Relaxed surfaces of Ba3MnN3 (P63/m)

Miller indices refer to the conventional cell with roughly a = 8.2 Å, c = 5.5 Å. A slab's termination, or an adsorbate's site, needn't be the most stable one. Unless it was free, the lattice is the bulk crystal's, which may come from another functional.

A (0001) slab (12 Ba, 4 Mn and 12 N atoms, net moment 0.4 μB), relaxed in r2SCAN:
28
Lattice="8.1921 0 0 -4.0961 7.0946 0 0 0 24.0194" pbc="T T F"
Ba 0.837 2.519 7.898
Ba -2.333 5.11 7.898
Ba 1.496 6.56 7.898
N 3.194 0.968 8.029
N 5.757 2.282 8.029
N 3.338 3.845 8.029
Mn 4.096 2.365 8.077
N 0.766 3.161 10.542
Mn 0 4.73 10.52
N -1.742 4.851 10.542
N 0.976 6.177 10.542
Ba 2.651 0.577 10.687
Ba 6.367 2.007 10.687
Ba 3.271 4.51 10.687
Ba 0.822 2.569 13.32
Ba -2.282 5.098 13.32
Ba 1.46 6.522 13.32
N 3.113 0.927 13.482
N 5.833 2.232 13.482
Mn 4.096 2.365 13.506
N 3.342 3.935 13.482
Mn 0 4.73 15.923
N 0.75 3.246 15.98
N -1.66 4.822 15.98
N 0.91 6.122 15.98
Ba 2.613 0.532 16.14
Ba 6.425 1.997 16.14
Ba 3.25 4.566 16.14

A (10-11) slab (18 Ba, 6 Mn and 18 N atoms, net moment 1 μB), relaxed in r2SCAN:
42
Lattice="8.1921 0 0 4.0961 8.9643 0 0 0 28.5573" pbc="T T F"
Ba 1.677 0.714 8.019
Ba 3.399 4.717 8.457
N 11.553 8.858 8.877
Ba 9.05 7.826 9.396
Mn 4.108 7.682 9.771
N 5.784 7.653 9.823
N 4.975 3.434 9.937
N 2.33 2.235 10.088
Ba 7.251 2.162 10.327
Mn 3.976 2.119 10.374
N 3.094 6.418 10.464
N 4.793 0.849 11.196
Ba 5.738 5.408 11.476
Ba 2.235 0.073 12.112
Ba 10.043 4.285 12.15
Ba 10.768 7.958 12.792
N 7.433 3.379 12.904
Ba 4.878 2.336 13.713
Mn 8.175 2.134 13.877
N 5.074 6.791 13.865
N 1.677 2.099 13.959
N 10.602 5.686 14.548
N 7.203 1.025 14.674
Mn 4.125 5.664 14.661
Ba 7.431 5.472 14.849
N 4.833 4.428 15.64
Ba 5.621 8.802 15.773
Ba 2.226 3.553 16.404
Ba 10.081 7.683 16.463
Ba 6.565 2.369 17.093
N 7.513 6.974 17.333
N 0.992 1.336 18.076
Mn 8.288 5.678 18.179
Ba 5.015 5.61 18.253
N 10.009 5.528 18.463
N 7.322 4.335 18.626
N 6.495 0.14 18.755
Mn 8.172 0.095 18.808
Ba 7.324 8.922 19.135
N 4.826 7.875 19.689
Ba 8.957 3.11 20.06
Ba 10.559 7.034 20.504

A (11-22) slab (30 Ba, 10 Mn and 30 N atoms), relaxed in r2SCAN:
70
Lattice="9.8558 0 0 0 14.1892 0 0 0 28.5725" pbc="T T F"
Ba 1.269 11.013 8.117
Ba 5.546 11.605 8.533
Ba 4.872 6.522 9.024
N 5.2 9.127 9.066
N 9.436 13.091 9.338
N 9.291 10.253 9.723
Mn 3.722 9.311 9.894
Mn 8.636 11.783 9.933
N 3.094 10.932 9.987
Ba 8.033 4.468 10.287
Ba 7.45 0.559 10.436
N 3.016 7.919 10.477
N 7.058 11.987 10.69
Ba 7.256 8.88 10.778
Ba 1.603 13.774 10.953
Ba 1.92 5.096 11.088
N 1.788 2.381 11.316
N 6.163 6.201 11.381
N 6.063 3.311 11.657
Ba 1.025 9.481 11.696
Mn 0.302 2.415 12.04
Mn 5.362 4.777 12.043
Ba 4.625 11.608 12.334
N 9.274 1.018 12.392
N 9.534 4.021 12.414
Ba 3.885 1.988 12.871
N 3.921 4.911 12.942
Ba 4.191 7.711 12.979
Ba 8.326 12.2 13.201
N 8.281 9.251 13.426
Ba 8.055 6.439 13.591
N 2.659 13.275 13.565
Ba 7.495 2.601 13.886
N 2.593 10.333 13.9
Mn 1.895 11.838 14.213
Mn 6.89 9.436 14.363
Ba 1.29 4.484 14.688
N 6.192 10.94 14.676
Ba 0.73 0.646 14.983
N 6.126 7.998 15.011
N 0.504 12.022 15.149
Ba 0.459 9.073 15.374
N 4.864 2.174 15.632
Ba 4.593 13.563 15.596
Ba 4.9 5.097 15.703
N 9.107 3.064 16.16
N 9.368 6.067 16.183
Ba 4.16 9.665 16.243
Mn 3.422 2.308 16.531
Mn 8.483 4.67 16.534
N 2.722 3.774 16.917
Ba 7.76 11.793 16.88
N 2.622 0.884 17.194
N 6.997 4.705 17.258
Ba 6.864 1.989 17.486
Ba 7.183 7.5 17.623
Ba 1.528 12.394 17.797
N 1.728 9.287 17.886
Ba 1.336 6.526 18.139
N 5.769 13.356 18.098
Ba 0.751 2.617 18.287
Mn 0.149 9.49 18.642
N 5.691 10.343 18.589
Mn 5.063 11.964 18.681
N 9.35 11.02 18.852
N 9.206 8.182 19.237
N 3.585 12.148 19.509
Ba 3.912 0.564 19.551
Ba 3.239 9.671 20.044
Ba 7.516 10.261 20.459

A (10-12) slab (30 Ba, 10 Mn and 30 N atoms, net moment 0.1 μB), relaxed in r2SCAN:
70
Lattice="8.1921 0 0 0 15.2105 0 0 0 29.0057" pbc="T T F"
Ba 7.254 9.542 7.961
N 1.033 8.034 8.744
Ba 1.666 14.59 8.834
Ba 3.373 6.711 9.016
N 6.62 6.912 9.054
Mn 0.074 6.758 9.189
N 7.454 13.53 9.481
N 0.776 5.339 9.679
Ba 4.974 12.472 9.713
Ba 6.409 4.197 9.956
Mn 0.033 12.142 9.968
N 1.705 12.125 10.006
N 7.22 10.735 10.303
Ba 2.523 3.066 10.475
Ba 1.693 9.486 10.919
N 4.895 1.649 11.088
N 2.26 0.318 11.289
Mn 3.993 0.293 11.438
Ba 5.999 8.206 11.412
Ba 7.256 0.114 11.49
N 3.373 7.153 11.717
N 4.748 14.021 11.936
Mn 4.107 5.659 12.296
N 5.836 5.487 12.364
Ba 0.823 5.876 12.379
Ba 2.253 12.953 12.536
N 3.1 4.323 12.827
Ba 6.749 11.559 12.977
Ba 5.479 2.937 13.448
N 0.993 10.154 13.621
Ba 1.789 1.592 13.898
Mn 0.066 8.856 14.136
N 6.53 8.891 14.071
Ba 3.343 8.583 14.22
N 7.401 0.489 14.28
N 0.789 7.41 14.722
Ba 4.845 14.526 14.785
N 1.661 14.219 14.933
Mn 8.124 14.254 14.867
Ba 6.403 6.306 15.106
N 7.198 12.955 15.382
Ba 2.706 4.964 15.554
Ba 1.441 11.552 16.027
N 5.089 3.577 16.175
Ba 5.937 10.159 16.467
Ba 7.366 2.028 16.622
N 2.353 2.413 16.638
Mn 4.082 2.241 16.705
N 3.44 9.092 17.066
N 4.816 0.748 17.284
Ba 0.934 7.785 17.513
Mn 4.196 7.608 17.563
Ba 2.191 14.904 17.59
N 5.929 7.586 17.714
N 3.295 6.253 17.912
Ba 6.496 13.625 18.083
Ba 5.669 4.836 18.526
N 0.969 12.377 18.701
Ba 1.776 3.707 19.043
N 6.485 10.986 18.999
Mn 8.157 10.969 19.038
N 7.411 2.561 19.322
Ba 3.218 10.641 19.284
N 0.737 9.582 19.523
Mn 8.114 1.143 19.811
N 1.568 0.99 19.946
Ba 4.816 1.193 19.985
Ba 6.526 8.517 20.169
N 7.155 15.079 20.258
Ba 0.934 13.572 21.042
